Relaxed structures from a DFT study of one Ar atom in amorphous Al2SiO5

They can include metastable forms, forms that only their symmetry keeps from distorting, and reference structures, such as a clean host or a free molecule. Many lattices were held, and may come from another functional. Learned potentials proposed many of the starting structures, and made any amorphous part.

A cell of the film with one added Ar (28 Al, 1 Ar, 70 O and 14 Si atoms), relaxed in r2SCAN+rVV10:
113
Lattice="10.8393 -0.0528 -0.0692 -0.0423 11.0346 0.3796 -0.0398 0.3741 11.6081" pbc="T T T"
O 2.979 4.946 0.193
O 2.861 8.968 0.429
Al 4.448 9.597 0.496
O 4.181 0.291 0.643
Si 4.322 4.252 0.734
O 5.669 5.1 0.722
O 7.396 0.681 0.82
O 6.896 7.4 0.845
O 0.172 8.82 0.769
Al 9.659 9.842 0.805
O 10.147 0.43 0.909
Si 0.568 3.898 1.379
Si 1.618 9.058 1.454
O 10.145 2.932 1.773
O 1.834 3.026 1.824
O 0.426 5.376 1.887
Al 6.857 8.595 2.034
O 8.507 9.265 2.039
O 5.332 9.417 2.02
Si 7.243 1.389 2.204
Si 10.166 1.371 2.167
O 6.96 2.936 2.192
O 4.342 3.752 2.329
O 1.522 10.423 2.303
O 1.909 7.853 2.603
Al 4.443 10.863 2.828
O 8.704 1.189 3.022
Al 0.627 6.649 3.026
O 6.092 0.586 3.074
Al 2.975 2.893 3.12
O 3.343 1.171 3.183
Al 5.922 3.817 3.224
O 0.204 0.994 3.571
O 6.511 5.334 3.649
O 10.086 7.34 3.567
O 7.172 7.911 3.691
Al 8.916 8.527 3.65
O 3.422 9.712 3.865
Al 1.87 11.107 3.851
O 4.661 7.14 4.086
Al 3.045 7.803 4.09
O 1.751 6.194 4.346
Si 6.18 6.724 4.339
Al 9.442 0.563 4.61
O 5.601 2.696 4.622
O 2.624 3.721 4.594
Ar 9.079 4.01 4.659
O 9.134 9.848 4.76
Al 6.126 0.829 4.871
Si 1.923 4.942 5.387
O 7.827 1.03 5.54
O 5.329 10.277 5.536
O 2.039 10.887 5.616
Al 3.559 9.908 5.727
O 2.862 8.26 5.836
O 6.748 6.585 5.909
O 5.061 4.672 6.163
Si 5.324 3.054 6.26
O 0.703 4.384 6.305
O 5.477 1.379 6.547
O 10.288 11.146 6.483
O 2.755 5.719 6.605
Al 9.131 9.668 6.604
O 7.397 9.381 6.703
O 9.35 7.885 6.808
O 6.818 3.319 7.133
Al 7.568 7.667 7.087
Al 1.088 10.784 7.094
Al 6.477 5.197 7.159
Al 7.382 1.492 7.287
O 3.946 2.919 7.304
Al 5.754 9.79 7.282
Al 2.156 7.602 7.355
O 3.958 10.333 7.506
Al 3.811 1.046 7.576
Al 3.756 4.709 7.644
O 2.008 1.036 7.655
O 1.043 9.094 7.676
Al 0.88 4.897 7.973
O 0.722 6.659 8.028
O 5.849 8.104 7.989
O 7.723 6.125 8.106
Al 10.455 8.044 8.232
O 8.778 1.257 8.302
O 5.136 5.597 8.412
O 9.483 9.735 8.443
O 6.468 10.956 8.486
O 3.34 7.539 8.629
O 0.288 3.237 8.866
O 2.448 4.615 8.922
Si 4.844 7.179 8.903
Al 1.222 1.713 9.067
O 4.308 0.977 9.341
O 9.651 4.963 9.338
Si 9.492 11.039 9.375
Si 5.836 0.292 9.533
O 0.19 0.435 9.483
Si 8.604 6.189 9.511
O 9.462 7.503 9.599
O 6.629 1.597 9.995
Si 10.213 3.665 10.084
O 2.233 2.283 10.388
O 5.293 7.236 10.441
Al 2.4 4.11 10.622
O 9.149 2.745 10.739
O 7.604 5.907 10.728
O 5.558 10.046 10.819
Al 8.082 1.418 10.919
Al 3.819 1.745 10.933
O 8.761 10.805 10.875
O 4.296 3.382 11.271
O 0.553 4.205 11.263
Si 6.37 6.635 11.491

A cell of the film (28 Al, 70 O and 14 Si atoms), relaxed in r2SCAN+rVV10:
112
Lattice="10.8393 -0.0528 -0.0692 -0.0423 11.0346 0.3796 -0.0398 0.3741 11.6081" pbc="T T T"
O 2.932 5.026 0.16
Al 4.54 9.634 0.365
O 4.226 0.33 0.533
O 2.982 8.927 0.529
Si 4.311 4.383 0.658
O 5.659 5.231 0.675
O 6.94 7.509 0.723
O 7.466 0.56 0.836
O 0.281 8.762 0.824
Al 9.789 9.824 0.85
O 10.234 0.429 0.959
Si 0.489 4.008 1.398
Si 1.717 8.968 1.528
O 0.244 5.524 1.726
O 10.117 2.973 1.796
O 5.45 9.489 1.883
O 6.955 2.912 1.989
O 1.778 3.254 1.987
Al 6.957 8.626 1.994
O 8.627 9.237 2.06
Si 7.246 1.371 2.153
Si 10.158 1.413 2.182
O 4.361 3.884 2.248
O 1.572 10.305 2.414
O 2.04 7.737 2.692
Al 4.497 10.911 2.706
O 6.081 0.622 3.049
O 3.317 1.208 3.047
O 8.689 1.235 3.028
Al 3.085 2.942 3.043
Al 6.016 3.88 3.041
Al 0.648 6.577 3.048
Al 1.874 0.178 3.46
O 0.202 1.044 3.581
O 6.728 5.311 3.571
O 7.253 7.899 3.65
O 10.259 7.449 3.679
Al 8.987 8.533 3.687
O 3.666 9.758 3.824
O 4.788 7.038 3.938
Al 3.35 7.987 3.951
O 1.525 5.552 4.155
Si 6.312 6.669 4.288
O 5.511 2.812 4.371
Al 9.337 0.579 4.628
O 3.021 3.524 4.787
O 9.013 9.875 4.798
Al 6.026 0.944 4.853
Si 1.924 4.733 5.434
O 7.744 1.153 5.543
O 5.45 10.284 5.581
O 2.086 10.871 5.56
Si 4.471 3.106 5.726
O 2.971 8.232 5.691
Al 3.65 9.935 5.719
O 6.757 6.537 5.879
O 4.719 1.484 6.02
O 5.078 4.534 6.194
O 0.804 4.08 6.382
O 10.27 11.151 6.445
O 2.77 5.683 6.484
Al 9.154 9.662 6.645
O 9.314 7.876 6.75
O 7.462 9.448 6.974
Al 1.073 10.709 7.012
Al 7.52 7.656 7.081
Al 6.537 4.989 7.159
Al 2.18 7.502 7.171
Al 7.612 1.71 7.305
O 3.579 3.01 7.266
O 7.201 3.379 7.347
Al 5.772 9.873 7.308
Al 3.672 1.087 7.474
O 1.071 8.985 7.474
O 3.949 10.325 7.517
O 1.893 0.929 7.667
Al 3.715 4.74 7.702
O 6.33 0.372 7.847
O 0.699 6.556 7.83
O 5.786 8.12 7.891
Al 0.787 4.791 8.002
O 7.701 6.137 8.095
Al 10.496 7.951 8.117
O 8.848 1.118 8.386
O 5.146 5.574 8.384
O 3.308 7.44 8.509
O 9.713 9.696 8.453
Si 4.832 7.166 8.812
O 0.26 3.154 8.911
O 2.364 4.695 8.948
Al 1.224 1.656 9.122
O 4.253 1.18 9.239
O 9.659 4.902 9.307
Si 5.762 0.489 9.376
Si 8.624 6.162 9.457
O 9.548 7.434 9.523
Si 9.606 10.935 9.462
O 0.25 0.39 9.694
O 6.617 1.626 10.064
Si 10.18 3.611 10.114
O 5.308 7.291 10.347
O 2.22 2.332 10.418
O 5.471 10.146 10.529
Al 2.332 4.166 10.624
O 7.634 5.938 10.701
O 9.127 2.691 10.784
Al 8.091 1.323 10.906
Al 3.843 1.848 10.881
O 8.812 10.701 10.928
O 4.291 3.486 11.233
O 0.516 4.191 11.289
Si 6.398 6.719 11.403

A cell of the film (28 Al, 70 O and 14 Si atoms), relaxed in r2SCAN+rVV10:
112
Lattice="10.8393 -0.0528 -0.0692 -0.0423 11.0346 0.3796 -0.0398 0.3741 11.6081" pbc="T T T"
O 2.984 4.952 0.158
O 2.878 8.973 0.388
Al 4.464 9.604 0.465
O 4.191 0.296 0.613
Si 4.322 4.259 0.709
O 5.662 5.119 0.709
O 0.19 8.825 0.733
O 7.419 0.683 0.79
O 6.888 7.418 0.807
Al 9.677 9.847 0.774
O 10.167 0.431 0.888
Si 0.581 3.903 1.335
Si 1.637 9.059 1.416
O 10.16 2.942 1.748
O 1.848 3.023 1.773
O 0.445 5.382 1.843
Al 6.87 8.605 2.004
O 8.523 9.267 2.005
O 5.344 9.425 1.991
Si 10.18 1.381 2.137
Si 7.255 1.393 2.171
O 6.96 2.939 2.151
O 4.344 3.766 2.308
O 1.542 10.42 2.271
O 1.935 7.85 2.56
Al 4.453 10.863 2.798
O 6.106 0.587 3.041
O 8.717 1.21 2.995
Al 0.647 6.653 2.981
Al 2.978 2.885 3.078
O 3.351 1.165 3.153
Al 5.935 3.823 3.192
O 0.216 0.996 3.541
O 10.119 7.358 3.531
Al 8.934 8.529 3.616
O 6.573 5.312 3.653
O 7.192 7.906 3.654
O 3.441 9.701 3.837
Al 1.877 11.103 3.821
O 4.684 7.115 4.03
Al 3.07 7.791 4.05
O 1.775 6.185 4.293
Si 6.206 6.715 4.304
Al 9.453 0.566 4.576
O 5.602 2.699 4.586
O 2.592 3.689 4.557
O 9.137 9.853 4.726
Al 6.137 0.834 4.837
Si 1.881 4.918 5.324
O 7.841 1.048 5.501
O 5.337 10.284 5.508
O 2.043 10.869 5.583
Al 3.569 9.9 5.695
O 2.885 8.238 5.805
O 6.747 6.601 5.883
O 5.057 4.681 6.128
Si 5.333 3.062 6.221
O 0.618 4.401 6.21
O 10.295 11.15 6.45
O 5.498 1.387 6.515
O 2.69 5.655 6.587
Al 9.138 9.673 6.571
O 7.403 9.393 6.675
O 9.352 7.893 6.776
O 6.829 3.337 7.085
Al 6.482 5.209 7.12
Al 7.57 7.679 7.061
Al 1.094 10.792 7.064
Al 7.391 1.503 7.249
O 3.96 2.918 7.267
Al 2.146 7.622 7.326
Al 5.761 9.801 7.256
Al 3.823 1.051 7.545
O 3.964 10.338 7.474
O 2.02 1.05 7.612
Al 3.768 4.705 7.605
O 1.044 9.102 7.645
Al 0.931 4.912 7.874
O 0.722 6.666 7.993
O 5.85 8.117 7.966
O 7.718 6.14 8.075
Al 10.45 8.046 8.204
O 8.784 1.263 8.264
O 5.14 5.606 8.373
O 9.488 9.739 8.411
O 6.476 10.966 8.457
O 3.339 7.533 8.584
O 0.304 3.265 8.811
O 2.467 4.613 8.884
Si 4.843 7.185 8.869
Al 1.23 1.735 9.021
O 4.32 0.987 9.312
O 9.612 4.958 9.322
Si 9.503 11.048 9.338
O 0.205 0.446 9.428
Si 5.849 0.305 9.505
Si 8.592 6.196 9.485
O 9.459 7.506 9.571
O 6.645 1.609 9.967
Si 10.225 3.676 10.035
O 2.241 2.292 10.35
O 5.271 7.242 10.414
Al 2.401 4.12 10.585
O 9.194 2.723 10.701
O 7.582 5.923 10.696
O 5.575 10.058 10.79
O 8.782 10.812 10.842
Al 8.1 1.423 10.887
Al 3.823 1.752 10.905
O 0.562 4.216 11.219
O 4.308 3.385 11.253
Si 6.354 6.65 11.462

A cell of the film with one added Ar (28 Al, 1 Ar, 70 O and 14 Si atoms), relaxed in r2SCAN+rVV10:
113
Lattice="10.927 -0.2138 -0.2099 -0.2138 11.1289 -0.0588 -0.2099 -0.0588 11.3736" pbc="T T T"
O 1.252 4.693 0.042
O 3.036 0.193 0.137
O 9.61 4.742 0.063
Al 5.708 8.288 0.074
O 3.811 4.4 0.176
Al 8.436 3.457 0.266
O 10.632 2.108 0.475
O 6.937 4.348 0.454
O 2.632 6.782 0.602
Si 3.171 9.847 0.666
Al 1.23 1.149 0.84
Si 2.523 5.167 0.819
Si 1.251 7.631 0.839
O 1.682 9.164 0.826
Al 5.333 3.756 0.914
Al 6.786 1.079 1.175
Al 6.613 6.06 1.179
Al 9.875 6.029 1.276
O 8.286 6.764 1.312
O 8.254 2.051 1.403
O 2.196 2.195 1.804
O 5.587 2.273 1.808
O 6.098 7.809 1.762
O 8.612 9.547 1.823
O 0.053 0.28 2.027
Al 9.912 1.618 1.996
O 6.186 10.87 2.127
O 0.645 6.928 2.213
O 3.723 9.856 2.193
O 5.442 5.089 2.264
Al 7.751 8.137 2.328
O 2.469 4.86 2.421
Si 9.767 10.239 2.65
O 9.59 5.035 2.686
Si 4.95 10.419 3.042
Al 1.721 3.254 3.078
O -0.118 2.961 3.265
O 9.259 0.517 3.417
Al 5.571 2.216 3.578
Al 1.819 6.266 3.618
O 10.355 9.217 3.668
O 4.587 0.707 3.807
Si 10.38 4.2 3.751
Al 4.962 5.332 3.981
O 7.965 7.651 3.971
O 7.151 1.939 4.154
O 0.974 4.87 4.293
O 5.361 9.41 4.252
O 3.523 6.341 4.376
O 1.919 10.408 4.394
O 2.409 2.388 4.456
O 4.79 3.529 4.481
Al 2.941 0.698 4.608
Si 8.257 0.93 4.69
O 1.536 7.647 4.749
Al 0.773 9.243 4.893
O 6.122 6.073 5.005
O 9.531 4.009 5.075
O 7.437 10.695 5.199
Si 7.407 6.982 5.302
Si 6.198 9.764 5.627
Al 3.597 2.842 5.678
O 9.156 1.591 5.84
Al 2.993 7.491 5.759
O 6.938 8.396 6.228
O 3.574 1.128 6.261
Si 9.756 3.014 6.319
O 8.39 6.257 6.329
O 0.294 9.34 6.558
O 5.219 10.347 6.706
O 3.272 3.968 6.844
O 2.869 9.036 6.807
O 0.377 3.069 6.931
O 3.064 6.567 7.2
Al 3.676 10.839 7.336
O 8.795 3.68 7.461
Si 1.413 9.249 7.684
Ar 10.069 -0.028 7.845
Si 3.216 5.175 7.868
Al 8.673 5.686 7.939
Al 7.254 8.386 8.101
O 1.986 10.692 8.271
O 6.327 2.082 8.408
Al 1.177 3.161 8.452
O 5.915 7.405 8.463
O 8.749 7.522 8.618
O 7.247 10.061 8.595
Al 7.605 3.225 8.678
O 2.074 4.662 8.937
O 4.47 4.907 8.936
O 7.278 4.972 8.899
O 10.238 5.545 8.881
O 0.875 8.329 8.899
O 4.331 0.413 9.061
O 2.516 2.278 9.252
Al 5.872 5.969 9.34
Al 10.385 7.296 9.287
O -0.171 3.047 9.542
Si 5.497 1.397 9.6
Al 2.377 0.565 9.8
Al 3.509 3.623 9.897
O 8.396 2.582 10.095
Al 9.996 1.418 10.241
Al 10.594 4.366 10.18
Si 7.392 10.413 10.152
O 0.707 0.736 10.484
O 4.882 2.608 10.533
O 8.973 -0.005 10.579
O 6.432 0.561 10.743
O 5.644 6.498 10.995
O 6.869 9.161 10.974
O 3.995 9.012 11.116
O -0.292 7.32 11.293

A cell of the film with one added Ar (28 Al, 1 Ar, 70 O and 14 Si atoms), relaxed in r2SCAN+rVV10:
113
Lattice="10.927 -0.2138 -0.2099 -0.2138 11.1289 -0.0588 -0.2099 -0.0588 11.3736" pbc="T T T"
O 1.301 4.685 0.02
O 3.015 0.19 0.13
Al 5.745 8.314 0.064
O 3.848 4.43 0.19
O 9.659 4.706 0.224
Al 8.44 3.451 0.322
O 10.652 2.082 0.476
O 6.955 4.358 0.49
O 2.628 6.799 0.622
Si 3.174 9.853 0.675
Al 1.246 1.131 0.819
Si 2.545 5.183 0.821
Al 5.352 3.755 0.948
Si 1.239 7.641 0.859
O 1.69 9.168 0.855
Al 6.799 1.056 1.184
Al 6.614 6.08 1.207
O 8.276 2.013 1.423
Al 9.862 6.018 1.412
O 8.292 6.777 1.36
O 2.212 2.18 1.788
O 5.638 2.277 1.849
O 6.11 7.843 1.763
O 8.584 9.589 1.859
O 0.056 0.259 2.013
Al 9.94 1.595 2.005
O 6.186 10.857 2.14
O 0.635 6.908 2.228
O 3.711 9.888 2.204
O 5.445 5.1 2.277
O 2.482 4.863 2.419
Al 7.75 8.161 2.365
Si 9.788 10.226 2.663
O 9.54 5.08 2.847
Al 1.742 3.256 3.048
Si 4.948 10.416 3.056
O -0.092 2.98 3.214
O 9.34 0.511 3.491
Al 5.652 2.201 3.626
Al 1.832 6.27 3.626
O 10.397 9.143 3.605
O 4.628 0.712 3.837
Si 10.386 4.159 3.793
Al 4.956 5.314 3.988
O 7.962 7.66 4.005
O 7.227 1.919 4.228
O 0.978 4.868 4.287
O 5.32 9.381 4.26
O 2.44 2.426 4.439
O 3.52 6.315 4.388
O 1.891 10.485 4.362
O 4.842 3.518 4.498
Al 2.963 0.738 4.6
O 1.612 7.719 4.702
Si 8.308 0.875 4.766
Al 0.795 9.291 4.882
O 6.101 6.076 4.995
O 9.554 3.803 5.091
O 7.422 10.629 5.156
Si 7.382 6.97 5.318
Si 6.171 9.741 5.628
Al 3.616 2.867 5.678
Al 3.039 7.523 5.756
O 9.165 1.426 6.02
O 6.896 8.373 6.241
O 3.583 1.158 6.262
Si 9.774 2.887 6.395
O 8.319 6.211 6.359
O 0.247 9.463 6.53
Ar 0.28 6.207 6.686
O 5.193 10.345 6.697
O 3.281 4.011 6.821
O 2.812 9.07 6.799
O 0.405 2.974 6.98
O 3.261 6.614 7.199
Al 3.658 10.861 7.332
O 8.822 3.642 7.493
Si 1.351 9.325 7.669
Si 3.279 5.207 7.86
Al 8.661 5.696 7.98
Al 7.255 8.395 8.092
O 1.968 10.747 8.255
O 6.338 2.091 8.437
Al 1.204 3.201 8.487
O 5.927 7.428 8.516
O 7.252 10.082 8.534
O 8.751 7.538 8.597
Al 7.619 3.228 8.707
O 2.107 4.717 8.911
O 4.511 4.897 8.946
O 7.281 4.97 8.922
O 0.818 8.385 8.872
O 10.157 5.554 9.023
O 4.328 0.429 9.068
O 2.541 2.32 9.281
Al 10.363 7.325 9.327
Al 5.89 5.979 9.366
Si 5.501 1.404 9.619
O -0.156 3.079 9.562
Al 2.388 0.594 9.791
Al 3.542 3.651 9.918
O 8.421 2.625 10.135
Si 7.415 10.43 10.088
Al 10.022 1.443 10.232
Al 10.572 4.359 10.266
O 9.013 0.01 10.438
O 0.711 0.75 10.443
O 4.895 2.606 10.57
O 6.458 0.562 10.742
O 6.91 9.181 10.935
O 5.662 6.512 11.018
O 4.021 9.036 11.135
O -0.292 7.368 11.311

A cell of the film with one added Ar (28 Al, 1 Ar, 70 O and 14 Si atoms), relaxed in r2SCAN+rVV10:
113
Lattice="10.927 -0.2138 -0.2099 -0.2138 11.1289 -0.0588 -0.2099 -0.0588 11.3736" pbc="T T T"
O 4.335 9.224 -0.122
O 1.312 4.773 -0.038
O 2.917 0.139 0.08
O 9.642 4.759 0.095
Al 5.791 8.337 0.095
O 3.804 4.404 0.23
Al 8.456 3.467 0.307
O 10.658 2.113 0.471
O 6.952 4.359 0.481
Al 1.207 1.066 0.748
Si 3.161 9.871 0.721
Al 5.349 3.741 0.928
Si 2.508 5.145 0.896
O 2.637 6.767 0.917
Si 1.212 7.605 0.866
O 1.708 9.122 0.889
Al 6.814 1.053 1.17
Al 6.596 6.073 1.202
O 8.287 2.018 1.414
Al 9.794 5.912 1.439
O 8.286 6.756 1.37
O 2.241 2.049 1.715
O 5.652 2.275 1.839
O 6.119 7.829 1.778
O 8.506 9.615 1.83
O 0.005 0.254 1.947
Al 9.949 1.617 2.006
O 6.181 10.856 2.121
O 0.484 6.871 2.184
O 3.672 9.961 2.248
O 5.41 5.095 2.255
Al 7.759 8.149 2.365
O 2.303 4.735 2.471
Si 9.743 10.225 2.6
O 9.426 4.818 2.728
Al 1.763 3.073 2.972
Si 4.959 10.429 3.056
O -0.018 2.946 3.261
O 9.352 0.498 3.49
O 10.382 9.085 3.451
Al 5.681 2.212 3.615
Al 1.712 6.255 3.629
Si 10.34 4.12 3.817
O 4.665 0.724 3.852
Al 4.916 5.333 3.964
O 7.981 7.638 3.993
O 7.243 1.902 4.227
O 5.309 9.368 4.244
O 1.862 10.495 4.207
O 3.448 6.322 4.288
O 2.466 2.393 4.415
O 4.847 3.522 4.476
O 0.754 5.073 4.465
Al 2.98 0.695 4.569
O 1.513 7.719 4.682
Si 8.309 0.844 4.769
Al 0.76 9.321 4.751
O 6.072 6.09 4.971
O 9.451 3.688 5.054
O 7.398 10.601 5.134
Si 7.383 6.948 5.294
Al 3.653 2.814 5.649
Si 6.159 9.704 5.617
Al 2.952 7.507 5.688
O 9.14 1.36 6.056
O 3.586 1.1 6.226
O 6.901 8.342 6.226
O 8.367 6.169 6.28
O 0.197 9.702 6.348
Si 9.731 2.841 6.389
O 2.729 9.046 6.726
O 5.171 10.267 6.704
O 3.355 3.86 6.883
O 0.368 2.956 6.958
O 3.196 6.47 7.015
Al 3.655 10.845 7.324
O 8.784 3.613 7.479
Si 1.248 9.428 7.505
Si 3.268 5.137 7.811
Al 8.647 5.664 7.91
Al 7.197 8.385 8.089
O 1.953 10.766 8.187
O 6.297 2.086 8.431
Al 1.173 3.174 8.462
O 5.854 7.42 8.476
O 7.239 10.079 8.513
O 8.663 7.489 8.577
O 0.596 8.5 8.628
Al 7.581 3.221 8.699
O 10.216 5.578 8.83
O 2.074 4.685 8.851
O 7.259 4.97 8.884
O 4.475 4.902 8.955
O 4.301 0.418 9.062
Al 10.321 7.346 9.206
O 2.505 2.311 9.294
Al 5.87 5.981 9.352
Si 5.468 1.399 9.619
O -0.182 3.127 9.553
Ar 2.936 7.441 9.598
Al 2.341 0.58 9.748
Al 3.493 3.655 9.926
O 8.38 2.614 10.126
Si 7.413 10.436 10.065
Al 9.985 1.494 10.218
Al 10.604 4.466 10.166
O 8.994 0.039 10.425
O 0.65 0.759 10.371
O 4.864 2.608 10.57
O 6.437 0.554 10.731
O 6.95 9.161 10.898
O 5.672 6.534 11.008
O -0.157 7.364 11.133

A cell of the film (28 Al, 70 O and 14 Si atoms), relaxed in r2SCAN+rVV10:
112
Lattice="10.927 -0.2138 -0.2099 -0.2138 11.1289 -0.0588 -0.2099 -0.0588 11.3736" pbc="T T T"
O 1.281 4.697 0.013
Al 5.73 8.309 0.041
O 2.981 0.143 0.089
O 9.635 4.75 0.111
O 3.807 4.405 0.23
Al 8.444 3.473 0.304
O 10.666 2.092 0.475
O 6.948 4.365 0.49
O 2.622 6.773 0.722
Si 3.156 9.823 0.659
Al 1.228 1.082 0.782
Al 5.346 3.759 0.946
Si 2.505 5.156 0.868
Si 1.215 7.617 0.852
O 1.675 9.143 0.875
Al 6.817 1.073 1.178
Al 6.601 6.085 1.196
O 8.286 6.777 1.347
O 8.291 2.038 1.421
Al 9.827 5.971 1.397
O 2.256 2.094 1.728
O 6.102 7.847 1.74
O 5.648 2.286 1.847
O 8.569 9.61 1.84
O 0.047 0.267 2.004
Al 9.956 1.628 2.013
O 6.195 10.871 2.127
O 0.556 6.9 2.209
O 3.723 9.894 2.175
O 5.418 5.116 2.271
Al 7.744 8.172 2.333
O 2.357 4.802 2.468
O 9.483 4.933 2.748
Si 9.768 10.246 2.653
Al 1.774 3.133 2.981
Si 4.957 10.419 3.034
O -0.019 2.992 3.233
O 9.343 0.54 3.486
Al 5.652 2.204 3.623
O 10.361 9.163 3.603
Al 1.746 6.276 3.671
O 4.629 0.709 3.823
Si 10.365 4.164 3.808
Al 4.936 5.333 3.99
O 7.949 7.648 3.965
O 7.213 1.908 4.249
O 5.327 9.381 4.237
O 1.879 10.483 4.324
O 2.45 2.412 4.425
O 3.476 6.322 4.377
O 4.834 3.526 4.485
O 0.818 5.044 4.468
Al 2.975 0.718 4.598
O 1.543 7.721 4.742
Si 8.307 0.87 4.771
Al 0.765 9.312 4.869
O 9.471 3.723 5.042
O 6.095 6.078 5.005
O 7.439 10.604 5.125
Si 7.399 6.963 5.289
Si 6.183 9.727 5.605
Al 3.62 2.866 5.67
Al 2.983 7.516 5.757
O 9.152 1.395 6.046
O 6.916 8.361 6.222
O 3.592 1.153 6.25
O 8.399 6.207 6.281
Si 9.752 2.873 6.376
O 0.242 9.527 6.515
O 5.215 10.34 6.681
O 3.308 4.002 6.828
O 2.824 9.084 6.763
O 0.388 2.99 6.955
O 3.116 6.602 7.202
Al 3.684 10.861 7.324
O 8.809 3.643 7.472
Si 1.364 9.343 7.626
Si 3.235 5.2 7.863
Al 8.684 5.68 7.908
Al 7.261 8.395 8.079
O 1.985 10.752 8.23
O 6.319 2.112 8.427
Al 1.181 3.18 8.471
O 5.918 7.436 8.489
O 7.27 10.081 8.528
O 8.754 7.519 8.562
Al 7.61 3.238 8.694
O 0.846 8.372 8.801
O 2.076 4.691 8.914
O 7.286 4.987 8.879
O 10.238 5.556 8.859
O 4.471 4.927 8.96
O 4.335 0.434 9.059
Al 10.395 7.317 9.237
O 2.526 2.313 9.276
Al 5.886 5.984 9.34
O -0.177 3.091 9.55
Si 5.492 1.422 9.615
Al 2.374 0.587 9.768
Al 3.507 3.659 9.93
O 8.396 2.618 10.125
Si 7.408 10.438 10.084
Al 10.001 1.464 10.232
Al 10.594 4.417 10.188
O 0.684 0.747 10.406
O 9 0.023 10.457
O 4.879 2.623 10.565
O 6.451 0.579 10.735
O 6.886 9.191 10.922
O 5.664 6.509 10.996
O 3.988 8.994 11.112
O -0.238 7.34 11.211

A cell of the film with one added Ar (28 Al, 1 Ar, 70 O and 14 Si atoms), relaxed in r2SCAN+rVV10:
113
Lattice="11.0109 -0.311 -0.2286 -0.3067 11.0118 0.2055 -0.2306 0.2105 10.8225" pbc="T T T"
Si 9.36 2.61 0.053
O 7.937 6.244 0.052
O 1.306 3.658 0.317
O 9.721 4.281 0.3
O 7.809 2.212 0.375
O 1.625 0.87 0.622
Al 2.579 6.569 0.576
Al -0.016 7.929 0.745
O 0.881 9.432 0.737
O 10.363 1.856 0.994
O 5.503 1.025 1.136
Al 4.063 9.523 1.133
Al 0.332 4.8 1.325
O 0.934 6.447 1.291
O 3.541 7.858 1.267
O 3.418 5.265 1.455
Si 7.139 1.336 1.566
O 6.114 6.568 1.62
Al 1.103 2.286 1.651
O 9.696 7.574 1.696
O 7.394 10.806 1.654
Al 7.988 6.772 1.853
Si 1.299 10.529 1.927
O 3.011 2.593 2.088
O 3.031 10.633 2.072
O 5.415 9.06 2.182
Al 4.101 1.213 2.259
Si 3.698 4.067 2.505
Al 4.788 7.339 2.463
O 5.25 3.743 2.669
O 0.718 3.878 2.74
Si 6.842 9.687 2.686
O 1.081 0.829 2.877
O 7.798 8.385 2.866
O 7.25 2.021 2.981
O 8.274 5.613 3.127
Al 9.63 8.619 3.155
O 0.995 9.383 3.151
O 9.6 10.3 3.531
Si 10.867 0.462 3.824
O 4.829 1.185 3.821
O 10.256 1.921 3.946
Al 6.1 2.915 3.961
O 3.099 4.41 4.009
O 4.165 7.056 4.01
O 6.459 10.409 4.032
Al 0.203 3.642 4.415
O 10.371 7.782 4.516
Si 8.515 4.992 4.56
Al 1.115 8.451 4.57
Si 5.547 -0.016 4.7
O 10.174 4.705 4.698
Al 3.031 6.023 4.752
O 1.432 6.727 4.808
O 7.421 3.882 4.994
O 4.212 9.818 5.233
O 5.086 3.276 5.406
O 0.551 0.532 5.544
O 1.433 3.372 5.681
Al -0.296 6.622 5.723
Al 3.339 3.55 5.803
O 8.638 6.113 5.818
Ar 8.06 9.288 5.829
O 6.23 0.747 5.903
O 1.685 9.197 6.096
O 3.463 5.381 6.345
Al 6.266 3.739 6.636
Al 3.416 9.092 6.554
O 3.095 2.009 6.797
O 10.195 2.199 6.809
O 6.314 5.625 6.811
Al 0.954 2.098 6.909
Al 0.508 10.267 6.953
Si 7.803 6.186 7.254
O 0.166 7.136 7.264
O 7.417 2.563 7.405
Al 4.657 6.061 7.51
Al 6.674 0.672 7.551
O 4.228 7.85 7.582
O 10.131 9.59 7.67
O 1.605 0.441 7.828
Si 8.974 2.142 7.814
O 4.905 3.965 7.842
Si 3.464 0.878 7.922
O 7.612 7.592 7.908
O 3.467 10.253 7.894
O 8.515 0.513 7.978
O 8.437 5.198 8.349
O 6.133 9.983 8.27
O 5.162 1.227 8.384
O 1.117 2.666 8.741
Si 9.363 10.394 8.839
Al 0.55 6.883 8.896
Al 7.146 8.77 9.031
Al 4.636 9.293 8.968
O 0.27 5.167 9.088
O 9.275 2.733 9.28
O 2.843 4.507 9.312
O 10.623 0.334 9.427
Si 4.422 4.159 9.363
O 3.075 1.209 9.516
Si 1.304 4.058 9.521
O 5.035 5.713 9.502
Al 1.271 1.063 9.647
O 10.223 7.064 9.821
O 2.006 7.277 9.778
O 8.493 9.459 9.805
Al 9.018 5.763 9.887
O 5.729 8.189 9.939
Al 4.75 1.291 10.158
O 4.861 3.065 10.391
O 4.323 10.354 10.432
Al 5.955 6.637 10.683
